Relaxed structures from a DFT study of an adlayer of atomic Al on Al-terminated Al3Ti(110)

They can include metastable forms and reference structures, such as a clean host or a free molecule. Learned potentials proposed many of the starting structures, and made any amorphous part.

A slab (Al87Ti18), relaxed in rev-vdW-DF2 with the first 48 atoms held:
105
Lattice="10.842 0 0 -2.7105 12.9145 0 0 0 25" pbc="T T F"
Al 1.355 2.152 6
Al 4.066 2.152 6
Al 6.776 2.152 6
Al 9.487 2.152 6
Al -1.355 6.457 6
Al 1.355 6.457 6
Al 4.066 6.457 6
Al 6.776 6.457 6
Al -1.355 10.762 6
Al 1.355 10.762 6
Al 4.066 10.762 6
Al 6.776 10.762 6
Al 0 0 7.355
Ti 2.711 0 7.355
Al 5.421 0 7.355
Ti 8.132 0 7.355
Ti 0 4.305 7.355
Al 2.71 4.305 7.355
Ti 5.421 4.305 7.355
Al 8.132 4.305 7.355
Al 0 8.61 7.355
Ti 2.711 8.61 7.355
Al 5.421 8.61 7.355
Ti 8.131 8.61 7.355
Al 1.355 2.152 8.71
Al 4.066 2.152 8.71
Al 6.776 2.152 8.71
Al 9.487 2.152 8.71
Al -1.355 6.457 8.71
Al 1.355 6.457 8.71
Al 4.066 6.457 8.71
Al 6.776 6.457 8.71
Al -1.355 10.762 8.71
Al 1.355 10.762 8.71
Al 4.066 10.762 8.71
Al 6.776 10.762 8.71
Ti 0 0 10.066
Al 2.711 0 10.066
Ti 5.421 0 10.066
Al 8.132 0 10.066
Al 0 4.305 10.066
Ti 2.71 4.305 10.066
Al 5.421 4.305 10.066
Ti 8.132 4.305 10.066
Ti 0 8.61 10.066
Al 2.711 8.61 10.066
Ti 5.421 8.61 10.066
Al 8.131 8.61 10.066
Al 6.772 2.139 11.388
Al 1.364 2.165 11.38
Al 4.07 2.151 11.393
Al 9.489 2.158 11.375
Al 6.769 6.45 11.379
Al 1.354 6.458 11.387
Al 4.067 6.458 11.425
Al 9.483 6.456 11.365
Al -1.36 10.763 11.352
Al 1.351 10.756 11.381
Al 4.066 10.768 11.439
Al 6.773 10.777 11.378
Al 0.025 0.038 12.813
Al 8.132 4.304 12.82
Al -0.04 8.606 12.776
Ti 2.694 8.613 12.78
Al 5.417 8.627 12.777
Ti 8.097 8.619 12.756
Ti 0.011 12.894 12.827
Ti 8.146 0.013 12.905
Ti 0.013 4.324 12.867
Ti 5.422 4.305 12.858
Al 2.727 4.385 12.871
Al 2.714 12.819 12.861
Al 4.075 2.122 14.03
Al 6.789 2.095 14.027
Al 1.391 2.223 14.026
Al 9.499 2.182 14.011
Al 6.775 6.449 14.032
Al -1.35 6.457 14.006
Al 1.346 6.607 14.041
Al 1.338 10.617 14.034
Al -1.336 10.752 13.972
Al 6.8 10.786 14.031
Al 4.081 6.697 14.163
Al 4.091 10.525 14.221
Al -1.757 8.621 15.384
Al 4.073 4.444 15.51
Al 6.44 8.637 15.534
Al -1.263 12.902 15.52
Al 9.498 0.058 15.609
Al 6.822 4.239 15.62
Al 9.54 4.322 15.64
Al 2.321 8.627 15.648
Al 4.074 12.776 15.598
Al 1.378 4.557 15.733
Al 1.352 12.716 15.655
Al 5.455 2.072 16.518
Al 0.052 2.193 16.538
Al 2.761 2.211 16.549
Al 0.08 7.001 16.493
Al 0.112 10.205 16.496
Al 5.447 6.408 16.74
Al 8.18 6.412 16.711
Al 8.277 10.858 16.758
Al 5.573 10.915 16.88
Al 4.351 8.694 17.367

A slab (Al90Ti18), relaxed in rev-vdW-DF2 with the first 48 atoms held:
108
Lattice="10.842 0 0 -2.7105 12.9145 0 0 0 25" pbc="T T F"
Al 1.355 2.152 6
Al 4.066 2.152 6
Al 6.776 2.152 6
Al 9.487 2.152 6
Al -1.355 6.457 6
Al 1.355 6.457 6
Al 4.066 6.457 6
Al 6.776 6.457 6
Al -1.355 10.762 6
Al 1.355 10.762 6
Al 4.066 10.762 6
Al 6.776 10.762 6
Al 0 0 7.355
Ti 2.711 0 7.355
Al 5.421 0 7.355
Ti 8.132 0 7.355
Ti 0 4.305 7.355
Al 2.71 4.305 7.355
Ti 5.421 4.305 7.355
Al 8.132 4.305 7.355
Al 0 8.61 7.355
Ti 2.711 8.61 7.355
Al 5.421 8.61 7.355
Ti 8.131 8.61 7.355
Al 1.355 2.152 8.71
Al 4.066 2.152 8.71
Al 6.776 2.152 8.71
Al 9.487 2.152 8.71
Al -1.355 6.457 8.71
Al 1.355 6.457 8.71
Al 4.066 6.457 8.71
Al 6.776 6.457 8.71
Al -1.355 10.762 8.71
Al 1.355 10.762 8.71
Al 4.066 10.762 8.71
Al 6.776 10.762 8.71
Ti 0 0 10.066
Al 2.711 0 10.066
Ti 5.421 0 10.066
Al 8.132 0 10.066
Al 0 4.305 10.066
Ti 2.71 4.305 10.066
Al 5.421 4.305 10.066
Ti 8.132 4.305 10.066
Ti 0 8.61 10.066
Al 2.711 8.61 10.066
Ti 5.421 8.61 10.066
Al 8.131 8.61 10.066
Al 1.356 2.152 11.408
Al 4.066 2.152 11.409
Al 6.777 2.152 11.408
Al 9.487 2.152 11.409
Al -1.355 6.457 11.408
Al 1.356 6.457 11.409
Al 4.066 6.457 11.408
Al 6.777 6.457 11.409
Al -1.355 10.762 11.409
Al 1.356 10.762 11.408
Al 4.066 10.762 11.409
Al 6.777 10.762 11.408
Ti 2.711 0 12.712
Ti 8.132 0 12.712
Ti 0.001 4.305 12.712
Ti 5.422 4.305 12.712
Ti 2.711 8.61 12.712
Ti 8.132 8.61 12.712
Al 0.001 0 12.858
Al 5.422 0 12.858
Al 2.712 4.305 12.858
Al 8.132 4.305 12.858
Al 0.001 8.61 12.858
Al 5.422 8.61 12.858
Al 1.356 2.152 14.13
Al 4.067 2.153 14.13
Al 6.777 2.152 14.13
Al 9.488 2.153 14.13
Al -1.354 6.457 14.13
Al 1.356 6.457 14.13
Al 4.067 6.457 14.13
Al 6.777 6.457 14.13
Al -1.354 10.762 14.13
Al 1.356 10.762 14.13
Al 4.067 10.762 14.13
Al 6.777 10.762 14.13
Al 2.711 0.001 15.516
Al 8.132 0.001 15.516
Al 0.001 4.305 15.516
Al 5.422 4.305 15.516
Al 2.711 8.61 15.516
Al 8.132 8.61 15.516
Al 0.001 0 15.737
Al 5.422 0 15.737
Al 2.711 4.305 15.737
Al 8.132 4.305 15.737
Al 0.001 8.61 15.737
Al 5.422 8.61 15.737
Al 1.357 2.153 16.969
Al 4.067 2.153 16.964
Al 6.778 2.153 16.969
Al 9.488 2.153 16.964
Al -1.354 6.458 16.969
Al 1.357 6.458 16.964
Al 4.067 6.458 16.969
Al 6.778 6.458 16.964
Al -1.354 10.763 16.964
Al 1.357 10.763 16.969
Al 4.067 10.763 16.964
Al 6.778 10.763 16.969

A slab (Al90Ti18), relaxed in rev-vdW-DF2 with the first 48 atoms held:
108
Lattice="10.842 0 0 -2.7105 12.9145 0 0 0 25" pbc="T T F"
Al 1.355 2.152 6
Al 4.066 2.152 6
Al 6.776 2.152 6
Al 9.487 2.152 6
Al -1.355 6.457 6
Al 1.355 6.457 6
Al 4.066 6.457 6
Al 6.776 6.457 6
Al -1.355 10.762 6
Al 1.355 10.762 6
Al 4.066 10.762 6
Al 6.776 10.762 6
Al 0 0 7.355
Ti 2.711 0 7.355
Al 5.421 0 7.355
Ti 8.132 0 7.355
Ti 0 4.305 7.355
Al 2.71 4.305 7.355
Ti 5.421 4.305 7.355
Al 8.132 4.305 7.355
Al 0 8.61 7.355
Ti 2.711 8.61 7.355
Al 5.421 8.61 7.355
Ti 8.131 8.61 7.355
Al 1.355 2.152 8.71
Al 4.066 2.152 8.71
Al 6.776 2.152 8.71
Al 9.487 2.152 8.71
Al -1.355 6.457 8.71
Al 1.355 6.457 8.71
Al 4.066 6.457 8.71
Al 6.776 6.457 8.71
Al -1.355 10.762 8.71
Al 1.355 10.762 8.71
Al 4.066 10.762 8.71
Al 6.776 10.762 8.71
Ti 0 0 10.066
Al 2.711 0 10.066
Ti 5.421 0 10.066
Al 8.132 0 10.066
Al 0 4.305 10.066
Ti 2.71 4.305 10.066
Al 5.421 4.305 10.066
Ti 8.132 4.305 10.066
Ti 0 8.61 10.066
Al 2.711 8.61 10.066
Ti 5.421 8.61 10.066
Al 8.131 8.61 10.066
Al 1.356 2.152 11.408
Al 4.066 2.153 11.409
Al 6.777 2.152 11.408
Al 9.487 2.152 11.41
Al -1.354 6.457 11.408
Al 1.356 6.457 11.409
Al 4.067 6.457 11.408
Al 6.777 6.457 11.409
Al -1.356 10.762 11.409
Al 1.354 10.762 11.408
Al 4.064 10.762 11.409
Al 6.775 10.762 11.408
Ti 2.71 0 12.714
Ti 8.131 0 12.714
Ti 0 4.305 12.713
Ti 5.421 4.304 12.713
Ti 2.71 8.61 12.714
Ti 8.131 8.609 12.714
Al -0.001 0 12.86
Al 5.42 0.001 12.859
Al 2.71 4.305 12.859
Al 8.131 4.305 12.859
Al -0.001 8.61 12.859
Al 5.42 8.61 12.86
Al 1.356 2.152 14.131
Al 4.066 2.154 14.13
Al 6.777 2.153 14.13
Al 9.487 2.153 14.13
Al -1.355 6.457 14.13
Al 1.356 6.457 14.13
Al 4.066 6.457 14.131
Al 6.777 6.458 14.13
Al -1.356 10.763 14.13
Al 1.354 10.762 14.13
Al 4.065 10.763 14.13
Al 6.775 10.762 14.131
Al 2.71 0.001 15.518
Al 8.131 0.002 15.518
Al 0 4.306 15.517
Al 5.421 4.307 15.517
Al 2.71 8.611 15.518
Al 8.131 8.61 15.518
Al -0.001 0.002 15.739
Al 5.419 0.003 15.736
Al 2.71 4.307 15.735
Al 8.131 4.307 15.734
Al 0 8.612 15.738
Al 5.42 8.612 15.738
Al 1.355 2.156 16.97
Al 4.064 2.156 16.964
Al 6.776 2.157 16.97
Al 9.484 2.156 16.966
Al -1.356 6.459 16.97
Al 1.355 6.459 16.965
Al 4.065 6.459 16.971
Al 6.776 6.458 16.966
Al -1.357 10.764 16.965
Al 1.354 10.766 16.97
Al 4.064 10.766 16.965
Al 6.776 10.764 16.97

A slab (Al90Ti18), relaxed in rev-vdW-DF2 with the first 48 atoms held:
108
Lattice="10.842 0 0 -2.7105 12.9145 0 0 0 25" pbc="T T F"
Al 1.355 2.152 6
Al 4.066 2.152 6
Al 6.776 2.152 6
Al 9.487 2.152 6
Al -1.355 6.457 6
Al 1.355 6.457 6
Al 4.066 6.457 6
Al 6.776 6.457 6
Al -1.355 10.762 6
Al 1.355 10.762 6
Al 4.066 10.762 6
Al 6.776 10.762 6
Al 0 0 7.355
Ti 2.711 0 7.355
Al 5.421 0 7.355
Ti 8.132 0 7.355
Ti 0 4.305 7.355
Al 2.71 4.305 7.355
Ti 5.421 4.305 7.355
Al 8.132 4.305 7.355
Al 0 8.61 7.355
Ti 2.711 8.61 7.355
Al 5.421 8.61 7.355
Ti 8.131 8.61 7.355
Al 1.355 2.152 8.71
Al 4.066 2.152 8.71
Al 6.776 2.152 8.71
Al 9.487 2.152 8.71
Al -1.355 6.457 8.71
Al 1.355 6.457 8.71
Al 4.066 6.457 8.71
Al 6.776 6.457 8.71
Al -1.355 10.762 8.71
Al 1.355 10.762 8.71
Al 4.066 10.762 8.71
Al 6.776 10.762 8.71
Ti 0 0 10.066
Al 2.711 0 10.066
Ti 5.421 0 10.066
Al 8.132 0 10.066
Al 0 4.305 10.066
Ti 2.71 4.305 10.066
Al 5.421 4.305 10.066
Ti 8.132 4.305 10.066
Ti 0 8.61 10.066
Al 2.711 8.61 10.066
Ti 5.421 8.61 10.066
Al 8.131 8.61 10.066
Al 1.355 2.152 11.409
Al 4.065 2.152 11.41
Al 6.776 2.152 11.408
Al 9.486 2.152 11.409
Al -1.356 6.457 11.409
Al 1.355 6.457 11.41
Al 4.065 6.457 11.408
Al 6.776 6.457 11.409
Al -1.356 10.762 11.41
Al 1.354 10.762 11.409
Al 4.065 10.762 11.409
Al 6.776 10.762 11.408
Ti 2.71 0 12.713
Ti 8.13 0 12.715
Ti -0.001 4.304 12.714
Ti 5.42 4.304 12.713
Ti 2.709 8.61 12.713
Ti 8.131 8.61 12.714
Al 5.42 -0.001 12.861
Al 10.841 -0.001 12.86
Al 2.709 4.303 12.861
Al 8.13 4.305 12.86
Al -0.001 8.609 12.861
Al 5.42 8.609 12.86
Al 1.355 2.15 14.132
Al 4.065 2.15 14.131
Al 6.776 2.153 14.13
Al 9.487 2.152 14.129
Al -1.356 6.457 14.131
Al 1.355 6.455 14.13
Al 4.065 6.456 14.13
Al 6.776 6.457 14.13
Al -1.356 10.762 14.131
Al 1.354 10.763 14.132
Al 4.066 10.759 14.129
Al 6.776 10.76 14.13
Al 0.001 4.303 15.518
Al 5.421 4.302 15.516
Al 2.711 8.607 15.515
Al 8.133 8.607 15.518
Al 0.001 12.912 15.518
Al 5.424 12.912 15.516
Al 2.711 4.301 15.74
Al 8.133 4.303 15.737
Al 0.001 8.607 15.74
Al 5.423 8.606 15.737
Al -2.708 12.912 15.737
Al 2.712 12.911 15.742
Al 1.355 2.147 16.97
Al 4.067 2.149 16.966
Al 9.488 2.148 16.963
Al 6.778 2.151 16.969
Al -1.354 6.454 16.97
Al 1.357 6.454 16.965
Al 4.066 6.454 16.969
Al 6.777 6.453 16.964
Al -1.355 10.761 16.965
Al 1.356 10.758 16.97
Al 4.068 10.756 16.965
Al 6.777 10.759 16.968

A slab (Al66Ti18), relaxed in rev-vdW-DF2 with the first 48 atoms held:
84
Lattice="10.842 0 0 -2.7105 12.9145 0 0 0 25" pbc="T T F"
Al 1.355 2.152 6
Al 4.066 2.152 6
Al 6.776 2.152 6
Al 9.487 2.152 6
Al -1.355 6.457 6
Al 1.355 6.457 6
Al 4.066 6.457 6
Al 6.776 6.457 6
Al -1.355 10.762 6
Al 1.355 10.762 6
Al 4.066 10.762 6
Al 6.776 10.762 6
Al 0 0 7.355
Ti 2.711 0 7.355
Al 5.421 0 7.355
Ti 8.132 0 7.355
Ti 0 4.305 7.355
Al 2.71 4.305 7.355
Ti 5.421 4.305 7.355
Al 8.132 4.305 7.355
Al 0 8.61 7.355
Ti 2.711 8.61 7.355
Al 5.421 8.61 7.355
Ti 8.131 8.61 7.355
Al 1.355 2.152 8.71
Al 4.066 2.152 8.71
Al 6.776 2.152 8.71
Al 9.487 2.152 8.71
Al -1.355 6.457 8.71
Al 1.355 6.457 8.71
Al 4.066 6.457 8.71
Al 6.776 6.457 8.71
Al -1.355 10.762 8.71
Al 1.355 10.762 8.71
Al 4.066 10.762 8.71
Al 6.776 10.762 8.71
Ti 0 0 10.066
Al 2.711 0 10.066
Ti 5.421 0 10.066
Al 8.132 0 10.066
Al 0 4.305 10.066
Ti 2.71 4.305 10.066
Al 5.421 4.305 10.066
Ti 8.132 4.305 10.066
Ti 0 8.61 10.066
Al 2.711 8.61 10.066
Ti 5.421 8.61 10.066
Al 8.131 8.61 10.066
Al 1.355 2.151 11.407
Al 4.065 2.152 11.408
Al 6.776 2.153 11.407
Al 9.486 2.153 11.407
Al -1.356 6.457 11.407
Al 1.355 6.458 11.408
Al 4.065 6.458 11.407
Al 6.776 6.457 11.408
Al -1.356 10.761 11.408
Al 1.355 10.762 11.408
Al 4.065 10.762 11.408
Al 6.776 10.762 11.408
Ti 2.709 0 12.782
Ti 8.129 0 12.783
Ti -0.002 4.305 12.782
Ti 5.42 4.306 12.782
Ti 2.708 8.61 12.782
Ti 8.13 8.61 12.783
Al 5.419 0 12.963
Al 10.84 0 12.962
Al 2.709 4.306 12.962
Al 8.13 4.306 12.963
Al -0.002 8.61 12.962
Al 5.419 8.61 12.963
Al 1.353 2.153 14.06
Al 4.063 2.153 14.061
Al 6.774 2.153 14.06
Al 9.485 2.153 14.061
Al 1.353 6.458 14.061
Al 4.064 6.457 14.06
Al 6.774 6.458 14.062
Al 9.485 6.458 14.061
Al -1.358 10.762 14.062
Al 1.353 10.762 14.061
Al 4.063 10.762 14.062
Al 6.774 10.763 14.061
